Relaxed structures from a DFT study of an O vacancy near the interface of amorphous Al2O3 on amorphous InGa3Zn2O8

They can include metastable forms and reference structures, such as a clean host or a free molecule. Learned potentials proposed many of the starting structures, and made any amorphous part.

A periodic cell (Al104Ga60In20O315Zn40), relaxed in HSE06:
539
Lattice="11 11 0 -11 11 0 0 0 25.3497" pbc="T T T"
Ga -2.625 3.951 0.233
O -3.143 9.38 0.214
O 7.861 9.359 0.244
Ga -2.631 14.908 0.207
O 0.271 9.909 0.256
O 0.279 20.891 0.311
In 2.526 3.89 0.431
In 2.538 14.898 0.376
O -5.398 7.194 0.711
O 5.597 7.176 0.68
Zn -3.492 11.322 0.698
Zn 7.528 11.293 0.708
Zn -7.414 11.67 0.673
Zn 3.597 11.694 0.665
Ga -1.424 9.117 0.9
Ga 5.544 16.24 0.939
Ga 3.459 7.336 0.965
Ga -5.465 16.228 0.962
Ga 3.445 18.324 0.982
Ga -1.422 20.074 0.951
O 3.678 5.468 1.115
O -2.081 16.471 1.134
O 3.688 16.454 1.127
O -2.047 5.492 1.212
O 1.52 7.734 1.175
O -5.231 14.183 1.214
O 5.8 14.177 1.198
In -0.052 17.174 1.225
O 1.511 18.684 1.177
In 0.002 6.201 1.277
O -2.035 2.892 1.64
O -1.969 13.843 1.567
Zn -0.029 13.888 1.636
Zn -0.091 2.872 1.687
O -7.717 10.105 1.744
O 0.354 11.992 1.728
O -8.031 13.288 1.686
O 2.96 13.316 1.665
O 0.304 0.992 1.793
O 3.264 10.156 1.759
Zn -9.548 9.62 1.907
Zn 1.42 9.738 1.876
O -2.033 10.576 2.134
O 8.984 10.509 2.203
O 6.271 11.348 2.199
O -4.759 11.353 2.182
O -1.142 7.849 2.307
O -1.151 18.76 2.321
O 0.739 4.464 2.358
O 0.721 15.497 2.363
Ga -4.975 13.096 2.642
Ga 6.081 13.098 2.622
O 3.935 7.839 2.735
O -5.019 5.507 2.781
Zn -2.685 6.529 2.758
O -7.076 7.81 2.763
O -5.032 16.505 2.799
Zn -2.743 17.375 2.766
O 7.207 7.97 3.088
O -3.794 8.056 3.062
Ga -0.733 11.434 3.127
Zn -2.445 3.869 3.207
Ga 10.328 11.302 3.207
Ga -5.393 7.282 3.321
Zn -2.27 14.648 3.256
Ga 5.579 7.266 3.372
Ga 2.824 13.02 3.445
Ga -7.142 9.893 3.455
Ga 3.825 9.882 3.464
In 7.232 9.968 3.46
In -3.725 10.052 3.47
Ga -8.174 13.012 3.472
O 0.356 9.882 3.592
O 0.401 20.749 3.597
O 0.868 6.734 3.834
O 4.663 13.54 3.836
Ga -0.307 8.133 3.938
O -3.672 13.433 3.873
O -6.35 13.49 3.914
O 7.375 13.461 3.89
Zn -6.225 15.526 3.922
Zn 4.713 15.584 3.861
O 0.926 17.728 3.93
Ga -0.343 19.041 3.968
Ga 1.293 4.785 4.09
O -8.161 11.34 4.134
Ga 1.25 15.83 4.097
Zn 2.731 7.14 4.185
O 2.864 11.373 4.167
O -2.392 5.351 4.342
O -0.995 12.866 4.306
O -2.35 16.206 4.304
Zn 2.766 18.167 4.276
O 5.37 9.715 4.416
O -5.585 9.8 4.406
O 1.815 2.98 4.598
O 3.11 5.267 4.553
O 1.797 13.991 4.576
O -0.856 1.451 4.674
O 3.095 16.26 4.681
O -8.008 8.909 5.045
O 2.883 8.893 4.989
O 8.397 10.598 5.037
O -2.396 10.71 4.955
Zn 1.571 10.362 5.128
O -5.778 7.235 5.166
O 5.136 7.19 5.194
Zn -9.363 10.303 5.159
Ga 8.279 12.502 5.207
Ga -2.746 12.552 5.211
O -1.032 8.069 5.603
Ga 5.388 13.476 5.575
O 5.789 15.274 5.592
O -1.129 18.904 5.59
Ga -5.683 13.394 5.705
O -5.17 15.182 5.668
O 0.598 4.836 5.839
Zn -0.37 13.948 5.922
O 0.516 15.709 5.853
Ga 4.498 8.782 5.974
Ga -6.339 8.864 5.96
O 6.55 12.167 6.036
O -4.402 12.157 6.112
In -3.36 5.067 6.183
In -3.258 15.967 6.2
Zn 4.696 5.793 6.407
Zn 4.703 16.898 6.404
O -2.477 2.907 6.511
Zn -0.233 6.501 6.517
O -2.299 13.863 6.519
In 2.401 14.846 6.543
O 0.335 21.203 6.513
Zn -0.229 1.049 6.635
In 2.331 3.708 6.584
Zn -0.281 17.354 6.618
Zn -0.772 3.803 6.673
In 9.064 9.474 6.67
In -1.889 9.639 6.71
O 0.567 10.327 6.726
O 3.996 13.433 6.779
O -7.088 13.308 6.874
O 4.461 10.388 6.987
O -6.442 10.406 7.058
O -3.902 9.18 7.238
Ga 6.219 10.817 7.248
O -1.69 5.452 7.379
O 7.124 9.248 7.408
Ga -4.679 10.84 7.416
O 0.64 2.582 7.483
O 1.289 7.134 7.513
O 0.927 13.487 7.473
O -1.865 16.725 7.452
O -4.697 5.998 7.607
O -4.768 16.964 7.646
O 1.208 18.212 7.564
O 3.491 5.05 7.695
O 3.568 16.111 7.743
O -6.757 7.971 7.774
O 4.17 8.021 7.796
Ga 0.835 8.813 7.845
Zn 1.488 11.627 7.811
Ga 0.833 19.945 7.817
O 9.213 11.494 7.903
O -2.157 11.282 8.111
O -0.929 8.846 8.471
Ga 4.441 12.903 8.479
In -3.019 13.233 8.518
Ga -6.844 12.643 8.646
In 8.003 13.2 8.551
O -0.921 20.056 8.589
Zn 2.828 6.651 8.688
Ga -7.052 9.63 8.692
O -8.86 9.782 8.695
Ga 3.837 9.751 8.703
O 6.118 12.106 8.652
O -4.92 12.155 8.727
Zn 2.796 17.715 8.664
In -4.77 7.788 8.776
In 6.127 7.771 8.812
O 3.148 11.73 8.916
O 2.012 9.551 8.979
Ga -5.561 15.764 8.957
Ga 5.44 15.827 8.955
O -3.893 4.006 9.076
O -3.861 15.014 9.139
Zn -2.225 16.167 9.241
Zn -2.223 5.145 9.277
Ga 0.353 13.77 9.252
Ga 0.372 2.667 9.35
O -1.369 14.229 9.532
O -1.37 3.224 9.562
O -6.516 14.265 9.618
O -5.457 9.613 9.668
O 5.411 9.625 9.702
Ga 9.737 10.902 9.722
O 0.255 11.895 9.724
O 4.486 14.3 9.656
Ga -1.414 10.97 9.813
O 1.615 14.99 9.833
O 0.304 0.907 9.948
O 1.61 3.939 9.852
O -3.151 7.17 9.908
Zn -8.74 11.366 9.919
O -6.083 6.299 9.954
O 4.857 6.259 9.958
Ga -1.469 7.905 9.953
O -3.21 18.269 9.958
Ga -1.518 18.95 9.979
O -0.836 6.24 10.293
O -0.866 17.285 10.299
Zn 1.929 11.086 10.415
O 8.246 11.927 10.439
Zn 6.311 11.154 10.548
Zn -4.718 11.258 10.556
O -2.78 12.025 10.593
O 2.188 17.979 10.63
O 2.16 6.892 10.666
Ga 3.122 3.377 10.821
Ga 3.074 14.375 10.834
O -1.219 9.482 10.992
O -1.243 20.483 11.046
O -8.029 9.884 11.147
In 0.758 5.374 11.207
In 0.779 16.474 11.169
O 2.954 9.814 11.386
O -8.503 12.786 11.528
O 2.451 12.792 11.551
In -1.843 2.542 11.674
In -1.856 13.619 11.669
Ga 4.382 17.432 11.725
Zn -3.222 6.287 11.764
Ga 4.4 6.382 11.751
Zn -3.204 17.312 11.759
Ga 2.196 8.277 11.92
Ga 2.205 19.422 11.869
O -0.02 3.511 12.043
O 5.345 11.996 12.039
O -0.022 14.588 11.972
O 3.54 15.712 12.03
O -2.797 4.441 12.119
O 3.557 4.683 12.056
O -5.654 12.015 12.072
O -2.779 15.476 12.172
O 6.047 6.937 12.397
O -4.959 6.96 12.384
Zn -7.355 11.189 12.408
Zn 3.72 11.125 12.566
Ga 1.069 1.481 12.732
O -0.722 1.045 12.841
O -0.672 12.134 12.844
O -2.516 7.847 12.925
Ga -1.149 9.09 12.851
Ga 1.114 12.568 12.86
Ga -1.15 20.108 12.878
O 3.49 7.475 13.006
O -7.517 7.553 12.958
O 0.615 8.301 12.988
O -2.511 18.839 12.982
O 0.643 19.342 12.975
O 0.648 5.613 13.299
O 0.653 16.666 13.276
Ga -4.795 12.85 13.419
Ga 6.186 12.854 13.393
Ga 6.729 8.241 13.55
Ga -4.263 8.268 13.528
O -9.02 11.002 13.462
O 2.011 11.101 13.556
O -2.949 13.124 13.63
O 8.025 13.091 13.575
O -4.992 14.661 13.685
O 6.002 14.665 13.661
Al 0.07 15.081 13.686
Al 0.146 4.012 13.815
Al -3.158 4.075 13.811
Zn 4.142 4.143 13.775
O 6.553 10.034 13.79
O -4.386 10.057 13.794
Zn 4.142 15.174 13.756
Al -3.168 15.088 13.851
O 1.343 2.725 14.024
O 1.307 13.895 14.081
Al 0.709 7.036 14.274
Al 0.743 18.083 14.26
O -1.268 10.037 14.418
O 9.727 10.012 14.473
O -1.463 3.976 14.581
Ga 9.464 11.933 14.593
Ga -1.531 11.965 14.586
O -1.432 15.061 14.607
O -3.473 5.609 14.768
Al -7.231 7.521 14.797
Al 3.747 7.5 14.847
O -3.492 16.601 14.81
O 4.218 5.707 15.034
O 4.242 16.733 14.999
O -5.196 7.629 15.083
O 5.796 7.612 15.11
O -7.583 9.307 15.096
O 3.403 9.309 15.107
Al -8.95 10.471 15.114
O -5.442 12.368 15.135
O 5.519 12.364 15.104
Al 2.054 10.495 15.187
O 2.097 6.797 15.274
O -0.661 7.294 15.315
Al 6.482 10.847 15.321
Al -4.478 10.855 15.33
O 2.13 17.805 15.255
O -0.629 18.282 15.314
O 3.324 3.424 15.498
O 3.334 14.459 15.497
Al -5.085 5.803 15.607
Al -5.109 16.798 15.646
Al -2.222 6.509 15.741
Al -2.189 17.49 15.717
Al 1.507 2.493 15.798
O -0.43 1.89 15.902
O 0.849 4.273 15.855
Al 2.547 5.117 15.853
Al -1.017 9.012 15.923
O -2.884 11.384 15.922
O 8.071 11.396 15.899
O -0.423 12.929 15.889
Al 1.486 13.544 15.855
Al 2.594 16.151 15.886
O 0.702 9.682 16.046
O -8.66 11.942 16.032
Al -0.992 19.982 15.964
O 0.743 20.641 16.028
O -2.696 8.24 16.088
O 2.335 11.995 16.054
O 0.903 15.305 16.134
O -2.678 19.204 16.106
Al -6.166 13.705 16.168
Al 4.829 13.713 16.159
Al -1.123 3.565 16.371
Al -1.111 14.589 16.402
O -5.209 9.818 16.522
O 5.78 9.798 16.528
O -5.138 15.133 16.494
O 5.877 15.138 16.461
Al -4.37 8.226 16.736
Al 6.653 8.216 16.745
Al -6.874 9.372 16.73
Al 4.114 9.353 16.752
O -1.938 5.184 16.915
O -1.942 16.199 16.937
O -2.825 2.877 16.965
O 4.082 7.638 17.002
O -6.855 7.665 17.023
O -2.827 13.89 16.951
O -4.224 6.383 17.152
O -4.259 17.378 17.191
Al -3.605 4.425 17.35
Al -3.609 15.437 17.364
Al -2.93 12.232 17.483
Al 8.057 12.214 17.473
O 2.643 5.292 17.599
O 2.946 10.216 17.623
O 2.731 16.337 17.625
O -8.019 10.207 17.652
O -6.599 12.952 17.661
O 4.414 12.964 17.661
O 1.641 2.566 17.756
Al 1.195 9.638 17.78
O 1.642 13.55 17.816
Al 1.235 20.629 17.759
Al -8.219 12.032 17.906
Al 2.781 12.046 17.921
Al 2.923 6.964 18.139
O -0.719 9.132 18.122
O -0.709 20.121 18.086
O -0.57 3.484 18.191
O 1.483 7.969 18.227
O -0.6 14.478 18.222
Al 1.275 15.368 18.228
Al 2.982 18.003 18.163
O 1.509 18.97 18.241
Al 1.273 4.332 18.343
O -4.36 11.633 18.333
O 6.637 11.617 18.332
Al 0.028 1.806 18.509
O -4.067 8.541 18.463
O 6.937 8.539 18.474
O -1.536 11.837 18.496
O 9.466 11.819 18.467
O 0.22 5.743 18.591
O -10.002 11.215 18.571
O 0.985 11.216 18.607
Al 0.03 12.826 18.565
O 0.216 16.752 18.578
Al -1.437 5.072 18.944
Al -3.653 6.842 18.924
Al -0.158 7.451 18.948
Al -3.651 17.836 18.94
Al -1.43 16.074 18.961
Al -0.143 18.447 18.957
O -3.393 4.795 19.07
O -1.908 6.874 19.065
O -3.394 15.795 19.088
O -1.905 17.88 19.097
Al -5.767 12.565 19.21
Al 5.249 12.56 19.209
Al -1.442 10.268 19.35
Al 9.569 10.255 19.329
Al -4.522 10.076 19.379
Al 6.478 10.064 19.399
O 4.809 9.366 19.63
O -6.169 9.368 19.662
O -7.502 11.945 19.665
O 3.517 11.939 19.659
O 3.546 6.794 19.763
O 3.577 17.825 19.792
O 1.973 15.274 20.032
O 1.962 4.248 20.074
O 6.052 6.448 20.095
O -4.93 6.45 20.094
O -4.948 13.925 20.131
O 6.076 13.919 20.133
O 0.572 1.903 20.23
O -2.941 10.083 20.222
O 8.077 10.089 20.213
O 0.572 12.903 20.277
Al -9.912 11.159 20.465
Al 1.073 11.157 20.49
Al -4.768 15.71 20.526
Al 6.25 15.709 20.524
Al -5.987 7.845 20.646
Al 4.995 7.841 20.617
O -8.796 9.755 20.595
O 2.195 9.753 20.593
O -5.186 11.478 20.624
O 5.832 11.472 20.626
O -1.123 4.716 20.67
O 0.278 7.513 20.668
Al -7.122 10.484 20.677
Al 3.871 10.475 20.666
O -1.12 15.714 20.685
O 0.291 18.505 20.678
Al 3.025 5.497 20.816
O -0.473 10.337 20.787
Al 3.037 16.5 20.797
O -0.454 21.325 20.761
Al 1.377 3.036 21.248
Al 1.421 14.067 21.215
O 4.448 4.599 21.389
O 4.466 15.603 21.38
Al 0.125 5.849 21.517
Al 1.816 8.157 21.528
Al -4.345 12.834 21.481
Al 6.684 12.829 21.48
Al 0.152 16.832 21.534
Al 1.832 19.157 21.53
O -4.648 8.591 21.625
O 6.339 8.626 21.57
O 1.88 6.25 21.918
O -7.309 8.223 21.89
O 3.68 8.201 21.868
Al -3.297 9.585 21.89
Al 7.713 9.58 21.874
O 1.911 17.263 21.918
O -3.715 4.883 22.036
O -2.669 13.356 21.969
O 8.358 13.353 21.996
O -3.728 15.886 22.033
Al -2.047 15.22 22.136
Al -2.017 4.234 22.158
O 2.785 13.451 22.238
O -9.907 11.415 22.263
O 1.102 11.391 22.287
O -8.245 13.459 22.262
O 0.466 3.965 22.405
O 0.541 15.009 22.384
O 4.011 10.937 22.472
O -6.998 10.952 22.483
Al -0.285 10.181 22.597
Al 4.235 14.385 22.645
Al -0.275 21.18 22.582
O -1.814 9.068 22.726
Al -6.792 14.391 22.661
O -1.807 20.058 22.707
O -1.137 6.052 22.751
O 7.21 11.097 22.849
O -5.3 13.46 22.845
O 5.725 13.451 22.844
O -1.108 17.039 22.776
O -3.805 11.11 22.851
O 0.9 8.822 23.033
Al -8.442 11.829 23.045
Al 2.576 11.829 23.033
O 0.911 19.836 23.041
Al -4.337 5.78 23.44
O -5.907 6.407 23.435
O 5.088 6.404 23.399
Al -4.349 16.769 23.446
Al -1.668 7.484 23.549
Al -6.705 7.924 23.485
Al 4.297 7.921 23.467
Al -5.536 10.821 23.516
Al 5.474 10.81 23.503
Al 8.531 12.343 23.469
Al -2.477 12.376 23.459
Al -1.665 18.479 23.542
O -0.975 11.492 23.869
O 10.034 11.463 23.883
O -1.669 14.765 23.922
O -1.676 3.813 23.968
O -3.335 7.118 24.049
Al 0.095 14.979 24.046
O -3.338 18.116 24.027
Al 0.091 3.958 24.089
O 5.472 9.149 24.126
O -5.543 9.161 24.146
O -6.905 14.481 24.422
O 4.126 14.482 24.408
O 2.967 8.031 24.623
O 2.963 19.025 24.641
O -8.861 11.556 24.7
O 2.163 11.563 24.689
O -4.292 4.602 24.838
Al 1.13 8.392 24.776
Al -5.246 13.603 24.772
Al 5.78 13.583 24.766
O -4.315 15.578 24.828
Al 1.127 19.389 24.782
O -5.827 11.869 24.903
O 5.187 11.856 24.896
O -3.423 12.927 24.863
O 7.6 12.9 24.878
O 0.966 5.142 25.036
O -0.655 7.706 24.991
O 0.583 13.604 25.045
O 0.968 16.151 25.014
O -0.66 18.713 24.989
O 0.538 2.582 25.101
Al -4.353 8.204 25.056
Al 6.653 8.19 25.053
Al 0.447 11.765 25.2
Al 0.434 0.741 25.254
